Relaxed structures from a DFT study of an O vacancy near the interface of SiO2 on Si3N4

They can include metastable forms and reference structures, such as a clean host or a free molecule. Learned potentials proposed many of the starting structures, and made any amorphous part.

A periodic cell (H22N162O149Si194, charge -2), relaxed in HSE06:
527
Lattice="11.3 11.3 0 -11.3 11.3 0 0.0291 0.0511 25.4063" pbc="T T T"
O 6.303 10.134 0.088
Si 2.535 10.641 0.062
O -0.115 13.998 0.143
O -4.945 10.155 0.171
Si -4.423 8.626 0.266
Si 6.807 8.596 0.279
Si -8.06 9.789 0.331
N 1.786 17.858 0.315
O -2.229 5.812 0.409
N 1.815 6.499 0.355
O 10.437 10.59 0.356
N -0.59 19.196 0.442
N -0.528 7.873 0.464
O -1.038 10.617 0.479
O -2.363 17.264 0.513
Si -1.684 2.226 0.712
O 4.929 17.225 0.701
N -7.101 8.412 0.814
N 4.256 8.356 0.844
Si 1.004 13.006 0.817
O 4.91 5.884 0.865
N 1.665 9.368 0.852
N 1.679 20.644 0.874
O -0.244 2.945 0.964
Si 6.036 16.093 1.018
Si 1.13 2.028 1.085
N -7.482 11.184 1.117
N 3.738 11.285 1.07
Si 3.307 15.082 1.074
N -3.04 3.069 1.238
Si 5.41 10.858 1.189
Si -5.731 10.959 1.301
O 2.349 13.8 1.265
Si -5.271 16.122 1.26
Si 3.45 3.823 1.377
Si -1.257 6.619 1.415
N -2.693 14.186 1.384
N 6.209 12.3 1.546
N 4.954 14.777 1.52
Si -1.278 17.969 1.477
N -5.001 12.409 1.568
O 2.523 2.533 1.732
N -4.694 7.942 1.829
N 6.668 7.976 1.9
Si 10.585 11.127 1.912
N 9.227 12.176 1.873
N -6.265 14.828 1.851
Si 1.536 17.432 1.909
N -0.068 5.521 2.012
Si 1.544 6.16 1.974
Si 7.698 12.871 2.026
N -0.087 16.812 1.977
Si -0.925 11.084 2.076
N 0.644 0.884 2.232
N 0.351 12.33 2.247
Si -3.413 12.743 2.151
N 2.696 16.206 2.222
Si 5.001 8.422 2.341
N 2.686 4.961 2.366
N -4.273 5.258 2.386
Si -6.257 8.452 2.375
Si 1.321 9.225 2.548
N -4.141 16.544 2.488
N -2.424 11.539 2.574
Si 5.426 13.46 2.582
Si 1.32 20.52 2.568
Si -3.322 3.877 2.737
Si -5.715 13.457 2.732
N -6.056 10.081 2.81
N 5.158 10.086 2.755
Si 3.735 11.052 2.835
Si -3.176 15.126 2.765
Si -3.929 6.887 2.929
N -2.174 7.062 2.888
N -0.271 9.735 2.918
Si -7.501 11.042 2.901
N -0.307 21.075 2.873
Si -3.879 18.216 2.992
N -2.118 18.419 2.974
N 1.491 18.853 3.033
H -1.005 20.351 2.999
N 1.51 7.566 3.067
H -0.967 9.025 3.095
N 6.975 13.861 3.326
Si -0.343 4.623 3.439
N -4.17 13.851 3.387
H 3.607 6.956 3.512
N -8.892 10.196 3.514
N 2.355 10.256 3.482
Si -0.292 15.953 3.456
H 3.588 18.271 3.474
N 4.233 12.619 3.564
N -1.855 3.856 3.684
N -6.903 7.53 3.687
N 4.414 7.519 3.725
N -6.949 12.569 3.664
N 0.907 14.772 3.716
N -1.772 15.217 3.745
Si 0.698 1.701 3.837
N 0.843 3.431 3.768
Si 0.602 13.071 3.823
Si 2.419 15.555 3.77
Si 2.349 4.247 3.872
H -1.632 12.543 3.872
H -1.6 1.807 4.048
N -0.844 1.287 4.462
Si -1.662 6.716 4.524
N -0.152 6.011 4.634
N -4.485 7.35 4.565
N 6.844 7.344 4.626
N -0.895 12.73 4.577
N 2.468 16.994 4.647
Si -1.624 17.996 4.6
Si 1.335 6.938 4.705
N -0.098 17.315 4.655
Si 1.372 18.228 4.68
N 2.391 5.674 4.753
N -9.336 12.45 4.899
N 1.901 12.489 4.886
N 3.404 3.531 5.016
N 3.441 14.844 4.953
N -2.864 5.547 5.126
Si -6.063 7.212 5.143
Si -9.399 10.727 5.091
Si 1.856 10.764 5.066
Si -7.764 13.17 5.101
Si 3.483 13.179 5.055
Si 5.251 7.214 5.169
H -3.883 13.763 5.188
H 7.354 13.764 5.169
N -2.809 16.838 5.213
Si -2.294 3.997 5.406
Si -2.233 15.271 5.44
N 0.314 10.425 5.698
N 0.335 21.718 5.677
N -2.055 7.784 5.84
Si -1.018 11.644 5.815
Si 10.282 11.604 5.782
Si -3.526 6.842 5.913
N 8.022 13.998 5.915
Si 3.302 16.294 5.91
N -2.027 19.072 5.898
Si 3.302 4.999 5.966
N 4.859 5.673 6.042
N -3.266 14.023 5.97
N 4.855 16.977 6.013
Si -3.504 18.125 5.967
N 1.846 7.707 6.209
N -8.231 10.151 6.248
N 3.05 10.159 6.208
N 1.882 18.994 6.181
H -0.443 4.929 6.293
N -2.375 10.694 6.298
N 8.921 10.679 6.281
H -0.337 16.152 6.321
H -5.747 10.673 6.434
H 5.536 10.685 6.403
N -6.231 8.281 6.544
N -1.118 4.232 6.591
N 5.058 8.287 6.566
N 4.151 12.843 6.65
N -1.048 15.495 6.617
N -7.126 12.84 6.694
Si -7.938 8.527 6.78
Si 3.342 8.541 6.775
Si -2.01 9.09 6.886
Si 4.257 11.142 6.937
Si -2.011 20.385 6.914
Si -7.02 11.139 6.974
N -0.568 0.85 7.319
N 2.262 16.463 7.326
N 2.277 5.18 7.385
N -4.307 6.554 7.393
Si 0.352 10.634 7.391
N -0.575 12.145 7.371
Si -5.52 16.577 7.448
Si 5.78 16.574 7.415
N -4.311 17.859 7.437
Si 0.362 21.944 7.378
Si 7.454 13.787 7.517
Si -3.837 13.797 7.551
N 6.054 14.845 7.631
Si 1.826 6.805 7.733
N -3.61 9.163 7.744
Si 7.97 10.899 7.739
N -5.245 14.85 7.68
Si 1.833 18.092 7.707
Si -4.975 8.138 7.837
N 7.684 9.171 7.754
Si -3.322 10.897 7.752
Si 6.312 8.145 7.853
N -4.507 12.173 7.932
N 6.784 12.17 7.898
N -0.546 9.278 7.963
N -0.537 20.6 7.962
Si 4.666 13.843 8.05
Si -6.627 13.85 8.092
Si -1.048 3.785 8.2
N -9.669 11.513 8.152
N 1.633 11.498 8.156
Si -1.032 15.073 8.227
N 0.587 3.158 8.268
N 3.156 7.711 8.318
N 0.6 14.441 8.314
N 3.166 18.987 8.307
Si 0.53 1.496 8.41
Si 0.543 12.781 8.444
N -2.384 2.715 8.477
N -2.376 14.018 8.517
Si 1.955 4.068 8.629
Si 1.964 15.369 8.606
N -7.086 10.848 8.705
N 4.209 10.845 8.675
N 4.895 16.84 8.837
N 4.884 5.55 8.862
N -8.04 14.389 8.888
N 3.27 14.395 8.864
N 0.597 18.26 8.922
N 0.593 6.957 8.953
N -2.428 11.159 9.198
N 8.862 11.178 9.182
Si -5.639 11.676 9.238
Si 5.652 11.67 9.21
Si 0.244 8.607 9.306
Si 0.257 19.908 9.291
Si 4.282 7.031 9.433
Si -8.702 10.975 9.434
Si 2.6 10.963 9.433
Si 4.295 18.315 9.422
N -1.076 4.854 9.548
N -5.686 8.146 9.453
N 5.603 8.159 9.47
Si -1.888 12.754 9.581
Si 9.4 12.772 9.569
N -1.068 16.166 9.556
H -6.035 16.306 9.626
H 5.263 16.276 9.592
N -6.214 13.158 9.719
N 5.088 13.159 9.681
N 1.698 9.547 9.881
N 1.707 20.849 9.868
N -0.219 1.272 9.969
H -1.969 4.936 10.01
N -0.211 12.558 10.004
N 1.72 16.147 10.14
H -1.939 16.191 10.063
N 1.698 4.82 10.169
Si 0.242 5.736 10.189
Si 0.254 17.047 10.175
N -4.84 10.653 10.306
N 6.452 10.664 10.298
Si -7.74 13.601 10.416
Si 3.563 13.595 10.39
Si -3.253 11.183 10.679
Si 8.038 11.197 10.668
N -8.896 12.297 10.676
N 2.415 12.29 10.671
Si -5.431 9.136 10.829
Si 5.863 9.149 10.84
N -0.388 8.687 10.903
N -0.381 19.982 10.884
N 3.852 6.5 11.031
H -2.493 7.047 11.029
N -2.854 12.875 10.987
N 8.439 12.892 10.975
N 3.864 17.791 11.019
H -2.494 18.348 11.028
Si 2.922 5.026 11.343
Si 2.928 16.322 11.333
Si 0.649 0.86 11.364
Si 0.657 12.151 11.395
Si 1.181 9.21 11.473
Si 1.183 20.511 11.46
N -7.627 14.785 11.711
N 3.666 14.771 11.691
N -0.133 6.247 11.833
Si -1.319 7.537 11.765
N -0.123 17.553 11.822
Si -1.315 18.84 11.754
O -4.253 8.737 11.914
O 7.051 8.75 11.913
N -6.824 9.164 11.904
N 4.475 9.17 11.925
N -2.6 10.751 12.234
N 8.703 10.767 12.218
Si -7.528 7.628 12.302
Si 3.767 7.633 12.319
N -10.356 10.675 12.272
N 0.967 10.67 12.297
N 2.04 8.012 12.41
N 2.048 19.315 12.403
Si -2.22 12.461 12.496
Si 9.085 12.475 12.481
N -0.511 1.596 12.592
N -0.52 12.86 12.641
O 2.233 5.418 12.776
O 2.234 16.712 12.766
Si 1.152 6.613 12.932
O -5.671 16.035 12.938
O 5.608 16.018 12.902
Si 1.157 17.914 12.924
Si -3.863 9.928 12.992
Si 7.446 9.938 12.991
N -5.213 11.053 13.035
N 6.095 11.054 13.037
Si -6.765 14.844 13.247
Si 4.53 14.814 13.226
N -1.683 8.152 13.321
Si -6.684 10.221 13.307
Si 4.622 10.233 13.325
N -1.677 19.472 13.305
H -1.132 8.981 13.514
O -8.034 11.091 13.525
O 3.277 11.115 13.544
H -1.105 20.286 13.501
O -5.901 13.538 13.597
O 5.423 13.53 13.575
N -6.62 7.034 13.724
O -3.266 12.937 13.673
O 8.049 12.932 13.673
N 4.674 7.046 13.752
Si -9.602 10.741 13.793
Si 1.72 10.722 13.82
Si -5.279 5.938 13.88
O -3.836 6.731 13.869
Si -5.266 17.263 13.914
O -3.823 18.059 13.884
Si -4.795 12.441 13.95
Si 6.519 12.435 13.956
Si 0.126 1.901 14.124
O 1.182 3.114 14.188
Si 0.097 13.119 14.191
O 1.17 14.318 14.23
O 0.846 6.872 14.517
Si -2.89 7.922 14.509
O 0.833 18.187 14.505
Si -2.868 19.25 14.512
O 3.603 3.769 14.601
N -3.723 9.426 14.638
N 7.584 9.445 14.641
O -10.346 11.894 14.605
O 3.597 14.986 14.586
O 1.548 9.399 14.695
O 0.934 11.819 14.671
O 1.474 20.729 14.681
N -6.433 9.516 14.883
N 4.864 9.535 14.907
O -1.032 2.174 15.196
Si -6.757 7.886 15.22
Si 4.536 7.906 15.245
O -1.049 13.359 15.289
O 6.204 16.423 15.279
O -5.055 16.466 15.322
Si 2.246 3.332 15.404
Si 2.26 14.547 15.418
Si 1.545 19.318 15.447
Si 1.55 7.995 15.473
O -4.899 11.822 15.462
O 6.401 11.822 15.471
Si -5.006 10.182 15.611
Si 6.302 10.182 15.636
O 3.071 7.599 15.833
O 3.065 18.904 15.765
O -2.215 7.717 15.958
O -2.159 19.082 15.952
O -8.859 13.223 16.224
O -5.685 7.328 16.33
O 5.658 7.394 16.324
O 2.443 13.165 16.305
O 1.567 15.676 16.396
O 1.53 4.39 16.455
Si -4.986 5.89 16.692
Si -4.93 17.274 16.714
Si -1.033 1.974 16.793
O -0.815 5.757 16.827
O -0.796 17.081 16.75
O 0.846 8.21 16.902
Si -1.003 13.261 16.9
O 0.94 19.532 16.924
O 0.117 0.949 17.241
Si -2.03 6.739 17.228
O -5.148 9.95 17.213
O 6.185 9.935 17.245
O 8.794 12.793 17.165
Si -1.955 18.102 17.22
O -3.498 6.034 17.318
Si -9.576 12.226 17.329
Si 0.251 15.991 17.325
O -3.442 17.432 17.342
Si 0.216 4.66 17.415
O -9.26 10.621 17.364
Si 1.758 12.164 17.448
O 0.155 12.265 17.388
O -2.446 12.798 17.378
O -0.689 3.34 17.545
O 1.982 10.532 17.532
O -0.648 14.681 17.534
O 5.48 16.276 17.693
O -5.797 16.429 17.737
Si 1.232 9.203 18.144
Si 1.416 20.592 18.08
O -6.635 14.099 18.368
O 4.801 13.943 18.515
O -1.676 7.448 18.646
Si -5.472 10.732 18.602
Si 8.028 13.016 18.56
O -4.051 14.515 18.569
O 7.35 14.485 18.591
O -1.518 18.809 18.623
Si 5.923 10.671 18.676
O -6.904 11.467 18.746
O -4.435 11.929 18.747
O 6.901 11.922 18.727
O -9.027 12.867 18.711
Si -3.336 13.07 18.688
Si -5.505 15.202 18.73
O -0.201 9.603 18.797
O 2.376 12.776 18.812
Si 5.87 15.129 18.753
O 0.659 16.499 18.779
O 0.015 20.934 18.828
O 0.592 5.095 18.908
O 4.466 11.332 18.926
Si -7.468 12.939 19.13
O 2.543 19.946 19.08
O 2.132 8.36 19.216
Si 3.923 12.82 19.278
Si -1.376 8.772 19.554
Si -1.16 20.093 19.578
O -2.798 9.521 19.698
O 9.102 12.72 19.715
O 8.712 9.511 19.814
O -5.331 9.708 19.855
O 6.191 9.691 19.941
O -2.42 12.913 19.997
O 2.706 15.473 19.978
O -5.574 15.896 20.169
O 5.853 15.907 20.156
Si 1.383 16.436 20.209
O 3.874 6.559 20.281
O 4.23 18.071 20.293
Si 2.908 19.026 20.391
Si 0.755 4.965 20.515
Si 2.543 7.466 20.53
O 1.691 17.991 20.559
O 1.866 3.81 20.72
O -7.382 13.386 20.674
Si -4 9.705 20.79
O 3.97 13.292 20.838
O 1.338 6.432 20.943
Si 7.506 9.707 20.901
Si 4.874 5.578 21.124
O -0.865 8.618 21.093
Si 5.024 16.902 21.125
O -0.583 19.985 21.103
O -0.631 4.519 21.29
Si 9.019 12.219 21.253
Si 3.256 14.671 21.31
Si -2.535 12.146 21.434
Si 3.142 3.223 21.524
O -3.823 11.155 21.488
O 7.743 11.215 21.517
O -1.238 11.209 21.602
O 10.303 11.315 21.6
O 2.913 8.486 21.741
O -8.243 8.65 21.716
O -4.023 8.579 21.936
O 4.022 4.499 21.985
O 5.876 6.451 22.004
O 7.414 8.555 22.044
O 8.999 13.647 22.022
O 4.156 15.834 22.005
O -5.283 6.328 22.12
Si -0.57 9.852 22.145
O 1.009 10.174 22.177
Si -0.393 21.229 22.168
O 2.02 14.335 22.278
Si -2.201 14.918 22.278
Si 0.848 15.491 22.257
O -10.128 10.307 22.366
Si -1.251 3.519 22.46
O -2.636 13.306 22.521
O -0.539 14.76 22.461
O -8.648 13.743 22.823
Si -4.39 7.361 22.949
Si 2.14 9.288 22.914
O 0 2.683 23.016
Si 6.881 7.277 22.955
Si -9.027 9.293 22.975
O 1.307 16.628 23.348
O -3.066 6.553 23.398
O -3.191 17.577 23.416
O -1.136 20.769 23.52
O -1.133 9.456 23.594
Si 1.419 2.952 23.707
O -2.006 4.284 23.668
O 1.469 4.626 23.753
O 1.332 8.198 23.801
O 1.33 19.545 23.79
O 3.668 18.004 23.945
O 3.707 6.505 24.035
O 3.011 10.171 23.956
O -8.034 9.926 24.089
O -2.158 15.271 24.309
N 6.139 7.682 24.431
N -5.174 7.817 24.393
Si 2.451 17.005 24.422
Si -2.929 5.344 24.477
Si 2.558 5.505 24.612
Si -3.077 16.591 24.701
H -2.108 12.767 24.794
H 9.569 13.063 24.753
O 1.497 1.899 24.935
O -4.381 4.798 24.998
O 3.109 15.634 24.964
Si -6.604 7.227 25.109
Si -1.396 20.573 25.105
O 3.304 4.195 25.229
Si 4.674 7.185 25.217
Si -1.355 9.267 25.186
O 1.502 11.915 25.176
O -4.466 15.976 25.232
O 8.396 8.86 25.329
Si 1.145 8.049 25.396
O -2.849 8.749 25.363
Si -1.719 14.032 25.399
Si 1.065 19.377 25.381
